Relaxed structures from a DFT study of Mg substituting for Ni at the (110) twin boundary in MnP-type NiSi

They can include metastable forms and reference structures, such as a clean host or a free molecule. Learned potentials proposed many of the starting structures, and made any amorphous part.

A periodic cell (MgNi47Si48), relaxed in r2SCAN:
96
Lattice="10.2221 0 0 0 10.034 0 0 0 11.1379" pbc="T T T"
Si 0.906 4.201 0.444
Si 0.906 7.508 0.443
Si 0.913 0.838 0.471
Si 6.021 0.838 0.467
Si 6.004 4.196 0.455
Si 6.005 7.513 0.455
Ni 2.523 2.526 1.027
Ni 7.6 2.575 1.017
Ni 2.509 5.856 1.05
Ni 7.6 9.137 1.017
Ni 2.524 9.185 1.027
Ni 7.625 5.855 1.064
Ni 5.067 2.504 1.731
Ni 10.19 2.531 1.7
Ni 5.073 5.854 1.734
Ni 10.172 5.854 1.739
Ni 5.068 9.204 1.731
Ni 10.191 9.176 1.699
Si 8.421 0.839 2.156
Si 3.453 0.838 2.309
Si 3.5 4.21 2.306
Si 8.582 4.182 2.336
Si 3.501 7.501 2.306
Si 8.583 7.528 2.336
Si 6.756 2.523 3.248
Si 1.772 2.662 3.192
Si 6.746 5.854 3.248
Si 1.773 9.046 3.192
Si 6.756 9.186 3.248
Si 1.598 5.855 3.252
Mg 0.11 0.836 3.688
Ni 5.14 0.838 3.836
Ni 5.158 4.175 3.842
Ni 5.158 7.535 3.842
Ni 0.035 4.114 3.856
Ni 0.035 7.597 3.856
Ni 2.566 0.837 4.484
Ni 7.724 0.837 4.487
Ni 7.69 4.206 4.533
Ni 2.614 4.254 4.543
Ni 2.615 7.454 4.543
Ni 7.69 7.5 4.533
Si 4.181 2.51 5.102
Si 4.236 5.854 5.122
Si 9.322 5.854 5.093
Si 4.181 9.199 5.102
Si 9.248 2.573 5.229
Si 9.245 9.134 5.228
Si 6.013 0.838 6.022
Si 6.008 4.179 6.043
Si 6.008 7.531 6.043
Si 0.918 4.185 6.051
Si 0.918 7.524 6.051
Si 0.956 0.839 6.158
Ni 2.52 2.532 6.629
Ni 2.522 5.855 6.628
Ni 7.623 5.855 6.621
Ni 2.52 9.18 6.629
Ni 7.579 2.51 6.663
Ni 7.579 9.2 6.664
Ni 5.062 2.504 7.307
Ni 5.069 5.855 7.309
Ni 10.177 5.853 7.3
Ni 5.062 9.205 7.308
Ni 10.172 2.529 7.358
Ni 10.171 9.18 7.356
Si 3.459 0.838 7.89
Si 8.564 0.838 7.919
Si 3.468 4.189 7.897
Si 8.569 4.193 7.898
Si 3.469 7.522 7.896
Si 8.569 7.517 7.898
Si 1.647 2.513 8.837
Si 6.732 2.508 8.849
Si 1.639 5.854 8.811
Si 6.753 5.854 8.81
Si 1.646 9.197 8.836
Si 6.732 9.2 8.85
Ni 0.033 0.839 9.421
Ni 5.141 0.838 9.412
Ni 0.035 4.198 9.4
Ni 5.147 4.194 9.403
Ni 0.035 7.513 9.399
Ni 5.147 7.516 9.403
Ni 2.594 0.837 10.093
Ni 7.703 0.837 10.107
Ni 2.597 4.191 10.085
Ni 7.696 4.194 10.085
Ni 2.597 7.518 10.084
Ni 7.696 7.514 10.085
Si 4.202 2.517 10.664
Si 9.308 2.529 10.663
Si 4.187 5.855 10.673
Si 9.3 5.854 10.672
Si 4.203 9.193 10.664
Si 9.308 9.18 10.663

A periodic cell (MgNi71Si72), relaxed in r2SCAN with the first 24 atoms held:
144
Lattice="5.5689 6.1081 0 -5.5689 6.1081 0 0 0 25.0817" pbc="T T T"
Ni -0.311 5.533 0.007
Ni -0.311 11.641 0.007
Si -0.963 3.313 0.412
Si -0.963 9.421 0.412
Si -1.763 7.01 0.972
Si 3.806 7.011 0.972
Ni 0.387 1.621 1.335
Ni -2.457 4.832 1.305
Ni 3.112 4.832 1.305
Ni 0.387 7.729 1.335
Si -4.619 5.471 1.932
Si 0.95 5.47 1.932
Si -1.834 2.417 23.15
Si -1.834 8.524 23.15
Ni -2.398 4.675 23.747
Ni 3.171 4.675 23.747
Ni 0.327 1.778 23.777
Ni 0.327 7.886 23.777
Si 1.022 3.957 24.109
Si 1.022 10.065 24.109
Si -3.747 6.367 24.67
Si 1.822 6.367 24.67
Ni -3.096 8.587 25.075
Ni 2.473 8.587 25.075
Si 1.888 3.087 2.232
Si 1.887 9.196 2.228
Ni -0.346 3.771 2.726
Ni -0.349 9.881 2.722
Ni -3.115 6.912 2.862
Ni 2.456 6.913 2.857
Si -0.905 1.546 3.261
Si -0.908 7.66 3.26
Si -1.836 5.192 3.618
Si 3.727 5.191 3.621
Ni 0.354 5.954 4.149
Ni -2.429 2.968 4.178
Ni -5.218 5.947 4.162
Ni -2.435 9.077 4.185
Si 0.956 3.705 4.632
Si 0.964 9.8 4.614
Si -3.712 7.38 5.08
Si 1.86 7.383 5.079
Ni -0.33 2.008 5.507
Ni -3.108 5.13 5.548
Ni -0.333 8.116 5.505
Ni 2.453 5.137 5.557
Si -0.917 5.858 6.054
Si 4.648 5.868 6.068
Si -1.831 3.419 6.42
Si -1.855 9.525 6.422
Ni 0.355 4.141 6.919
Ni 0.368 10.265 6.874
Ni -2.433 7.263 6.981
Ni 3.142 7.26 6.988
Si 0.926 1.876 7.433
Si 0.934 8.01 7.424
Si -3.702 5.561 7.845
Si 1.833 5.581 7.856
Ni 2.425 3.318 8.341
Ni -0.325 6.321 8.308
Ni 2.469 9.418 8.302
Ni 5.252 6.277 8.373
Si -0.984 10.169 8.713
Si -0.903 4.075 8.853
Si 3.697 7.706 9.247
Si -1.838 7.762 9.252
Ni 0.348 2.367 9.663
Ni -2.331 5.541 9.729
Ni 0.325 8.517 9.681
Ni 3.113 5.493 9.768
Si -4.495 6.241 10.229
Si 0.889 6.168 10.273
Si 2.009 9.882 10.494
Si 1.869 3.779 10.613
Ni -0.317 4.394 11.213
Ni -3.119 7.657 11.22
Ni 2.357 7.652 11.178
Mg -0.373 10.581 11.253
Si -1.014 2.214 11.536
Si -0.965 8.179 11.626
Si -1.858 5.857 12.143
Si 3.551 6.048 12.252
Ni -2.518 3.646 12.529
Ni 0.252 0.585 12.55
Ni 3.101 3.647 12.556
Ni 0.312 6.604 12.576
Si 0.96 2.78 12.962
Si 0.953 8.815 13.095
Si -3.864 5.194 13.503
Si 1.715 5.121 13.593
Ni -0.427 4.448 13.89
Ni -3.137 7.348 13.858
Ni 2.424 7.32 13.904
Ni -0.412 10.566 13.926
Si -0.967 6.719 14.495
Si 4.598 6.71 14.511
Si -1.924 2.991 14.789
Si -1.91 9.095 14.796
Ni 0.323 2.303 15.283
Ni 0.338 8.404 15.342
Ni -2.485 5.273 15.398
Ni 3.092 5.27 15.45
Si 0.868 4.526 15.848
Si 0.898 10.65 15.836
Si -3.733 7.01 16.191
Si 1.831 6.995 16.237
Ni -0.37 6.259 16.73
Ni 5.205 6.257 16.729
Ni 2.421 3.123 16.758
Ni 2.425 9.24 16.765
Si -0.958 2.411 17.208
Si -0.965 8.519 17.228
Si -1.885 4.847 17.64
Si 3.69 4.838 17.659
Ni 0.32 4.119 18.093
Ni -2.469 7.106 18.147
Ni 0.325 10.225 18.09
Ni 3.108 7.106 18.154
Si -4.664 6.393 18.63
Si 0.902 6.389 18.642
Si 1.845 2.727 19.023
Si 1.846 8.832 19.026
Ni -0.35 2.01 19.51
Ni -0.351 8.119 19.518
Ni -3.139 4.998 19.557
Ni 2.43 4.997 19.567
Si -0.939 4.272 20.002
Si -0.935 10.38 20.005
Si -1.856 6.699 20.442
Si 3.717 6.701 20.444
Ni -2.448 2.853 20.926
Ni -5.234 5.983 20.892
Ni 0.333 5.982 20.898
Ni -2.449 8.96 20.926
Si 0.923 2.103 21.452
Si 0.925 8.211 21.457
Si -3.692 4.581 21.814
Si 1.876 4.579 21.817
Ni -0.332 3.841 22.224
Ni -0.332 9.949 22.224
Ni -3.137 6.811 22.359
Ni 2.434 6.81 22.359
Si 4.672 6.135 22.849
Si -0.899 6.135 22.851

A periodic cell (MgNi71Si72), relaxed in r2SCAN with the first 24 atoms held:
144
Lattice="5.5689 6.1081 0 -5.5689 6.1081 0 0 0 25.0817" pbc="T T T"
Ni -0.311 5.533 0.007
Ni -0.311 11.641 0.007
Si -0.963 3.313 0.412
Si -0.963 9.421 0.412
Si -1.763 7.01 0.972
Si 3.806 7.011 0.972
Ni 0.387 1.621 1.335
Ni -2.457 4.832 1.305
Ni 3.112 4.832 1.305
Ni 0.387 7.729 1.335
Si -4.619 5.471 1.932
Si 0.95 5.47 1.932
Si -1.834 2.417 23.15
Si -1.834 8.524 23.15
Ni -2.398 4.675 23.747
Ni 3.171 4.675 23.747
Ni 0.327 1.778 23.777
Ni 0.327 7.886 23.777
Si 1.022 3.957 24.109
Si 1.022 10.065 24.109
Si -3.747 6.367 24.67
Si 1.822 6.367 24.67
Ni -3.096 8.587 25.075
Ni 2.473 8.587 25.075
Si 1.892 3.082 2.236
Si 1.89 9.192 2.232
Ni -0.343 3.761 2.729
Ni -0.344 9.87 2.729
Ni -3.111 6.903 2.859
Ni 2.459 6.904 2.855
Si -0.9 1.537 3.268
Si -0.906 7.647 3.266
Si -1.843 5.174 3.622
Si 3.723 5.173 3.619
Ni -2.432 2.949 4.184
Ni -5.216 5.929 4.154
Ni 0.351 5.931 4.151
Ni -2.435 9.058 4.194
Si 0.95 3.676 4.642
Si 0.957 9.783 4.636
Si -3.704 7.353 5.08
Si 1.86 7.354 5.072
Ni -0.328 1.981 5.523
Ni -0.334 8.092 5.515
Ni -3.11 5.101 5.56
Ni 2.451 5.098 5.557
Si 4.636 5.813 6.035
Si -0.909 5.811 6.056
Si -1.849 3.383 6.439
Si -1.86 9.488 6.463
Ni 0.346 10.218 6.919
Ni 0.357 4.097 6.952
Ni -2.417 7.22 6.981
Ni 3.132 7.219 6.979
Si 0.959 1.852 7.433
Si 0.946 7.961 7.411
Si -3.723 5.537 7.857
Si 1.879 5.499 7.858
Ni -0.299 6.225 8.306
Ni 5.206 6.261 8.265
Ni 2.45 9.397 8.34
Ni 2.483 3.229 8.416
Si -0.951 4.035 8.876
Si -0.893 10.131 8.886
Si -1.752 7.644 9.232
Si 3.698 7.69 9.23
Ni 0.321 2.311 9.634
Ni 0.417 8.403 9.622
Ni -2.469 5.453 9.791
Ni 3.179 5.468 9.751
Si -4.833 6.001 10.207
Si 0.907 6.138 10.298
Si 1.827 3.853 10.568
Si 1.861 9.827 10.615
Ni -0.311 4.321 11.199
Ni 2.438 7.57 11.188
Mg -3.328 7.552 11.346
Ni -0.336 10.441 11.269
Si -0.97 2.15 11.549
Si -0.913 8.282 11.531
Si 3.707 5.845 12.119
Si -1.688 5.757 12.194
Ni -2.462 3.602 12.547
Ni 3.054 3.604 12.529
Ni 0.238 0.539 12.587
Ni 0.361 6.713 12.583
Si 0.969 8.946 12.991
Si 0.878 2.838 13.129
Si -3.791 5.243 13.497
Si 1.791 5.228 13.559
Ni -0.401 4.537 13.92
Ni -3.167 7.434 13.938
Ni 2.456 7.418 13.886
Ni -0.396 10.624 13.917
Si -0.977 6.786 14.49
Si 4.608 6.775 14.515
Si -1.899 3.05 14.815
Si -1.902 9.173 14.794
Ni 0.327 8.486 15.29
Ni 0.323 2.387 15.373
Ni -2.471 5.34 15.423
Ni 3.105 5.35 15.453
Si 0.896 10.714 15.827
Si 0.909 4.616 15.86
Si -3.739 7.057 16.239
Si 1.83 7.081 16.204
Ni -0.365 6.321 16.727
Ni 5.211 6.314 16.74
Ni 2.431 3.18 16.767
Ni 2.416 9.3 16.761
Si -0.981 2.466 17.247
Si -0.954 8.575 17.216
Si -1.877 4.9 17.651
Si 3.703 4.886 17.662
Ni 0.325 4.155 18.096
Ni 0.331 10.271 18.096
Ni 3.101 7.145 18.15
Ni -2.455 7.157 18.159
Si -4.656 6.431 18.643
Si 0.907 6.426 18.634
Si 1.845 2.762 19.03
Si 1.844 8.87 19.024
Ni -0.35 2.041 19.525
Ni -0.348 8.149 19.517
Ni -3.136 5.032 19.567
Ni 2.431 5.029 19.565
Si -0.941 4.299 20.004
Si -0.938 10.406 20.005
Si -1.847 6.726 20.448
Si 3.719 6.723 20.445
Ni -2.448 2.873 20.927
Ni -5.232 6.002 20.897
Ni 0.337 6.002 20.893
Ni -2.446 8.983 20.928
Si 0.93 2.119 21.46
Si 0.928 8.227 21.455
Si -3.696 4.592 21.817
Si 1.872 4.594 21.817
Ni -0.334 3.851 22.224
Ni -0.334 9.958 22.225
Ni -3.137 6.819 22.358
Ni 2.431 6.82 22.357
Si -0.898 6.139 22.851
Si 4.669 6.14 22.852

A periodic cell (MgNi71Si72), relaxed in r2SCAN with the first 24 atoms held:
144
Lattice="5.5689 6.1081 0 -5.5689 6.1081 0 0 0 25.0817" pbc="T T T"
Ni -0.311 5.533 0.007
Ni -0.311 11.641 0.007
Si -0.963 3.313 0.412
Si -0.963 9.421 0.412
Si -1.763 7.01 0.972
Si 3.806 7.011 0.972
Ni 0.387 1.621 1.335
Ni -2.457 4.832 1.305
Ni 3.112 4.832 1.305
Ni 0.387 7.729 1.335
Si -4.619 5.471 1.932
Si 0.95 5.47 1.932
Si -1.834 2.417 23.15
Si -1.834 8.524 23.15
Ni -2.398 4.675 23.747
Ni 3.171 4.675 23.747
Ni 0.327 1.778 23.777
Ni 0.327 7.886 23.777
Si 1.022 3.957 24.109
Si 1.022 10.065 24.109
Si -3.747 6.367 24.67
Si 1.822 6.367 24.67
Ni -3.096 8.587 25.075
Ni 2.473 8.587 25.075
Si 1.887 3.084 2.23
Si 1.891 9.191 2.227
Ni -0.35 3.762 2.722
Ni -0.351 9.874 2.717
Ni -3.116 6.901 2.862
Ni 2.456 6.904 2.863
Si -0.903 1.535 3.269
Si -0.909 7.645 3.262
Si -1.844 5.174 3.623
Si 3.715 5.171 3.62
Ni -2.435 2.947 4.182
Ni -5.23 5.925 4.168
Ni 0.345 5.93 4.152
Ni -2.446 9.057 4.181
Si 0.935 3.667 4.635
Si 0.963 9.771 4.601
Si -3.714 7.355 5.083
Si 1.863 7.35 5.097
Ni -0.35 1.974 5.53
Ni -0.339 8.087 5.501
Ni -3.114 5.101 5.555
Ni 2.43 5.097 5.551
Si -0.925 5.822 6.058
Si 4.618 5.834 6.068
Si -1.891 3.357 6.441
Si -1.863 9.493 6.424
Ni 0.375 10.238 6.834
Ni 0.306 4.076 6.927
Ni -2.434 7.227 6.99
Ni 3.092 7.175 7.052
Si 0.945 1.84 7.434
Si 0.891 7.951 7.439
Si 1.772 5.481 7.848
Si -3.725 5.543 7.86
Ni -0.376 6.221 8.332
Ni 5.24 6.236 8.338
Ni 2.389 9.409 8.336
Ni 2.481 3.275 8.378
Si -0.79 9.988 8.728
Si -0.954 4.019 8.884
Si 3.69 7.798 9.211
Si -1.881 7.645 9.286
Ni 0.3 2.243 9.653
Ni 0.355 8.339 9.699
Ni -2.465 5.415 9.803
Mg 3.369 5.423 10.02
Si -4.698 6.066 10.322
Si 0.815 6.07 10.335
Si 1.71 3.635 10.64
Si 1.846 9.786 10.629
Ni -0.416 4.31 11.235
Ni -3.184 7.534 11.213
Ni 2.417 7.517 11.214
Ni -0.242 10.44 11.397
Si -1.022 2.111 11.582
Si -1.028 8.286 11.576
Si -1.84 5.853 12.143
Ni 3.075 3.674 12.516
Si 3.795 5.906 12.477
Ni 0.351 0.594 12.604
Ni -2.482 3.606 12.564
Ni 0.291 6.699 12.572
Si 0.949 2.802 12.993
Si 0.951 8.912 12.989
Si -3.788 5.203 13.548
Si 1.704 5.208 13.544
Ni -0.409 4.497 13.9
Ni -3.102 7.402 13.872
Ni 2.456 7.391 13.886
Ni -0.381 10.626 13.953
Si -0.954 6.762 14.498
Si 4.648 6.798 14.568
Si -1.898 3.046 14.815
Si -1.894 9.15 14.791
Ni 0.357 2.384 15.324
Ni 0.347 8.47 15.304
Ni -2.449 5.332 15.442
Ni 3.109 5.334 15.417
Si 0.899 4.603 15.845
Si 0.921 10.703 15.859
Si -3.706 7.07 16.206
Si 1.849 7.063 16.215
Ni -0.347 6.319 16.735
Ni 5.228 6.31 16.747
Ni 2.441 3.187 16.758
Ni 2.442 9.287 16.774
Si -0.944 2.464 17.233
Si -0.945 8.575 17.217
Si -1.857 4.894 17.661
Si 3.706 4.892 17.651
Ni 0.342 4.164 18.098
Ni 0.34 10.27 18.101
Ni -2.443 7.154 18.152
Ni 3.122 7.151 18.158
Si -4.637 6.435 18.642
Si 0.925 6.433 18.638
Si 1.859 2.763 19.023
Si 1.855 8.87 19.03
Ni -0.336 2.044 19.523
Ni -0.339 8.152 19.516
Ni -3.125 5.031 19.57
Ni 2.442 5.032 19.565
Si -0.929 4.3 20.006
Si -0.931 10.409 20.006
Si -1.838 6.728 20.446
Si 3.73 6.727 20.447
Ni -2.439 2.876 20.929
Ni -5.224 6.004 20.896
Ni 0.345 6.004 20.896
Ni -2.439 8.984 20.925
Si 0.938 2.121 21.458
Si 0.934 8.229 21.457
Si -3.694 4.592 21.819
Si 1.878 4.593 21.816
Ni -0.33 3.85 22.224
Ni -0.331 9.958 22.224
Ni -3.133 6.818 22.356
Ni 2.435 6.819 22.357
Si -0.897 6.139 22.85
Si 4.672 6.138 22.85

A periodic cell (MgNi71Si72), relaxed in r2SCAN with the first 24 atoms held:
144
Lattice="5.5689 6.1081 0 -5.5689 6.1081 0 0 0 25.0817" pbc="T T T"
Ni -0.311 5.533 0.007
Ni -0.311 11.641 0.007
Si -0.963 3.313 0.412
Si -0.963 9.421 0.412
Si -1.763 7.01 0.972
Si 3.806 7.011 0.972
Ni 0.387 1.621 1.335
Ni -2.457 4.832 1.305
Ni 3.112 4.832 1.305
Ni 0.387 7.729 1.335
Si -4.619 5.471 1.932
Si 0.95 5.47 1.932
Si -1.834 2.417 23.15
Si -1.834 8.524 23.15
Ni -2.398 4.675 23.747
Ni 3.171 4.675 23.747
Ni 0.327 1.778 23.777
Ni 0.327 7.886 23.777
Si 1.022 3.957 24.109
Si 1.022 10.065 24.109
Si -3.747 6.367 24.67
Si 1.822 6.367 24.67
Ni -3.096 8.587 25.075
Ni 2.473 8.587 25.075
Si 1.89 3.084 2.237
Si 1.886 9.194 2.235
Ni -0.344 3.762 2.74
Ni -0.349 9.874 2.731
Ni -3.11 6.902 2.855
Ni 2.452 6.904 2.86
Si -0.913 1.532 3.255
Si -0.903 7.649 3.269
Si -1.846 5.173 3.633
Si 3.713 5.173 3.639
Ni -2.446 2.946 4.189
Ni -5.231 5.921 4.156
Ni 0.347 5.928 4.159
Ni -2.438 9.06 4.194
Si 0.943 9.778 4.646
Si 0.942 3.685 4.662
Si -3.699 7.34 5.051
Si 1.858 7.346 5.09
Ni -0.363 1.983 5.48
Ni -0.338 8.078 5.528
Ni -3.118 5.092 5.57
Ni 2.444 5.093 5.588
Si -0.91 5.785 6.075
Si 4.648 5.82 6.082
Si -1.884 3.357 6.458
Si -1.846 9.488 6.46
Ni 0.348 10.212 6.938
Ni 0.315 4.048 7.021
Ni -2.421 7.204 6.986
Ni 3.114 7.201 7.01
Si 0.976 1.81 7.282
Si 0.904 7.935 7.447
Si -3.715 5.517 7.891
Si 1.83 5.496 7.888
Ni -0.366 6.229 8.343
Ni 2.472 3.25 8.38
Ni 5.263 6.246 8.363
Ni 2.395 9.357 8.37
Si -1.024 4.033 8.901
Si -0.91 10.102 8.883
Si -1.91 7.624 9.285
Si 3.604 7.633 9.295
Mg 0.519 2.146 9.729
Ni 0.296 8.34 9.687
Ni -2.46 5.393 9.847
Ni 3.166 5.429 9.772
Si 0.859 6.04 10.296
Si -4.66 5.864 10.377
Si 1.833 9.721 10.635
Si 2.001 3.81 10.74
Ni 2.31 7.492 11.239
Ni -0.292 4.261 11.254
Ni -3.141 7.471 11.266
Ni -0.36 10.342 11.291
Si -1.028 8.189 11.604
Si -1.181 2.118 11.688
Si 3.728 5.786 12.123
Si -1.799 5.798 12.172
Ni 0.293 0.583 12.508
Ni -2.512 3.635 12.594
Ni 3.13 3.593 12.649
Ni 0.308 6.645 12.584
Si 0.956 2.797 12.9
Si 0.921 8.893 12.998
Si -3.826 5.24 13.539
Si 1.766 5.195 13.558
Ni 2.478 7.392 13.844
Ni -0.386 4.49 13.897
Ni -3.116 7.404 13.876
Ni -0.387 10.612 13.917
Si -0.942 6.752 14.5
Si 4.641 6.756 14.472
Si -1.886 3.031 14.809
Si -1.873 9.129 14.844
Ni 0.346 2.362 15.285
Ni 0.352 8.46 15.312
Ni -2.455 5.331 15.419
Ni 3.124 5.332 15.417
Si 0.908 4.583 15.841
Si 0.911 10.693 15.838
Si -3.719 7.064 16.194
Si 1.862 7.054 16.193
Ni -0.34 6.304 16.728
Ni 5.227 6.307 16.718
Ni 2.439 3.176 16.768
Ni 2.444 9.283 16.758
Si -0.936 2.453 17.208
Si -0.941 8.558 17.225
Si -1.855 4.883 17.644
Si 3.716 4.886 17.645
Ni 0.343 4.153 18.094
Ni -2.448 7.137 18.142
Ni 3.127 7.141 18.138
Ni 0.344 10.261 18.092
Si -4.644 6.424 18.625
Si 0.93 6.424 18.632
Si 1.86 2.751 19.024
Si 1.862 8.859 19.02
Ni -0.336 2.035 19.51
Ni -0.335 8.141 19.514
Ni -3.125 5.023 19.555
Ni 2.446 5.023 19.559
Si -0.928 4.293 20.001
Si -0.927 10.4 20.001
Si -1.842 6.72 20.44
Si 3.729 6.723 20.438
Ni -2.438 2.872 20.924
Ni -5.224 6 20.889
Ni 0.345 5.999 20.892
Ni -2.438 8.979 20.925
Si 0.934 2.117 21.453
Si 0.935 8.225 21.453
Si -3.691 4.591 21.812
Si 1.879 4.59 21.813
Ni -0.329 3.848 22.223
Ni -0.329 9.956 22.223
Ni -3.132 6.817 22.353
Ni 2.438 6.817 22.353
Si -0.896 6.138 22.848
Si 4.674 6.137 22.846

A periodic cell (MgNi71Si72), relaxed in r2SCAN with the first 24 atoms held:
144
Lattice="5.5689 6.1081 0 -5.5689 6.1081 0 0 0 25.0817" pbc="T T T"
Ni -0.311 5.533 0.007
Ni -0.311 11.641 0.007
Si -0.963 3.313 0.412
Si -0.963 9.421 0.412
Si -1.763 7.01 0.972
Si 3.806 7.011 0.972
Ni 0.387 1.621 1.335
Ni -2.457 4.832 1.305
Ni 3.112 4.832 1.305
Ni 0.387 7.729 1.335
Si -4.619 5.471 1.932
Si 0.95 5.47 1.932
Si -1.834 2.417 23.15
Si -1.834 8.524 23.15
Ni -2.398 4.675 23.747
Ni 3.171 4.675 23.747
Ni 0.327 1.778 23.777
Ni 0.327 7.886 23.777
Si 1.022 3.957 24.109
Si 1.022 10.065 24.109
Si -3.747 6.367 24.67
Si 1.822 6.367 24.67
Ni -3.096 8.587 25.075
Ni 2.473 8.587 25.075
Si 1.888 3.084 2.232
Si 1.889 9.191 2.232
Ni -0.347 3.76 2.725
Ni -0.343 9.867 2.733
Ni 2.458 6.898 2.85
Ni -3.113 6.899 2.852
Si -0.904 1.532 3.261
Si -0.905 7.638 3.26
Si -1.853 5.166 3.628
Si 3.718 5.165 3.63
Ni 0.348 5.916 4.149
Ni -2.437 2.943 4.182
Ni -5.225 5.915 4.152
Ni -2.44 9.047 4.182
Si 0.947 3.666 4.64
Si 0.946 9.777 4.652
Si -3.718 7.339 5.061
Si 1.869 7.336 5.056
Ni -0.342 1.964 5.506
Ni -0.34 8.075 5.499
Ni -3.119 5.08 5.577
Ni 2.454 5.079 5.572
Si -0.917 5.794 6.049
Si 4.66 5.788 6.065
Si -1.846 3.366 6.443
Si -1.854 9.47 6.44
Ni 0.347 4.082 6.94
Ni -2.444 7.197 6.954
Ni 3.145 7.198 6.968
Ni 0.332 10.177 6.981
Si 0.921 1.808 7.404
Si 0.972 7.908 7.354
Si -3.722 5.508 7.883
Si 1.868 5.5 7.891
Ni 2.424 3.245 8.326
Ni -0.318 6.212 8.292
Ni 5.22 6.216 8.331
Ni 2.46 9.364 8.34
Si -0.938 4.011 8.883
Si -0.961 10.133 8.919
Si -1.868 7.637 9.158
Si 3.659 7.607 9.234
Ni 0.405 8.413 9.486
Ni 0.288 2.236 9.601
Ni -2.423 5.431 9.789
Ni 3.099 5.378 9.878
Si -4.653 6.121 10.312
Si 0.87 6.119 10.301
Si 1.706 3.674 10.518
Si 1.813 9.858 10.587
Ni -3.098 7.623 11.127
Ni 2.36 7.622 11.15
Ni -0.369 4.391 11.251
Si -0.809 8.18 11.29
Ni -0.317 10.495 11.265
Si -1.053 2.219 11.517
Si -1.854 5.939 12.148
Si 3.722 6.021 12.129
Ni -2.513 3.705 12.533
Ni 0.294 0.652 12.556
Ni 0.299 6.737 12.568
Mg -2.286 9.64 12.6
Si 0.822 2.863 13.002
Si 0.879 9.023 12.973
Si -3.803 5.306 13.57
Si 1.75 5.341 13.552
Ni -0.412 4.599 13.929
Ni -3.147 7.511 13.916
Ni 2.424 7.526 13.866
Ni -0.359 10.698 14.013
Si -0.973 6.848 14.48
Si 4.589 6.839 14.488
Si -1.903 3.127 14.8
Si -1.843 9.196 15.017
Ni 0.324 2.427 15.33
Ni 0.357 8.523 15.33
Ni 3.109 5.368 15.426
Ni -2.449 5.415 15.459
Si 0.914 4.642 15.851
Si 0.944 10.763 15.88
Si -3.739 7.123 16.233
Si 1.857 7.103 16.206
Ni -0.345 6.356 16.729
Ni 5.208 6.354 16.73
Ni 2.41 3.228 16.847
Ni 2.442 9.331 16.777
Si -0.956 2.5 17.233
Si -0.936 8.591 17.272
Si -1.852 4.932 17.663
Si 3.714 4.937 17.666
Ni 0.336 4.193 18.113
Ni 0.34 10.302 18.116
Ni -2.458 7.177 18.177
Ni 3.118 7.186 18.161
Si -4.657 6.456 18.641
Si 0.924 6.461 18.633
Si 1.852 8.896 19.036
Si 1.834 2.777 19.063
Ni -0.35 2.062 19.53
Ni -0.341 8.169 19.537
Ni -3.134 5.054 19.571
Ni 2.435 5.052 19.566
Si -0.94 4.318 20.011
Si -0.94 10.425 20.016
Si -1.843 6.741 20.457
Si 3.723 6.741 20.451
Ni -2.442 2.89 20.932
Ni -5.231 6.016 20.901
Ni 0.341 6.017 20.893
Ni -2.442 8.997 20.94
Si 0.93 2.13 21.467
Si 0.936 8.24 21.465
Si -3.699 4.603 21.819
Si 1.869 4.604 21.819
Ni -0.336 3.86 22.228
Ni -0.335 9.967 22.231
Ni -3.139 6.824 22.362
Ni 2.431 6.824 22.359
Si -0.9 6.143 22.851
Si 4.666 6.144 22.853
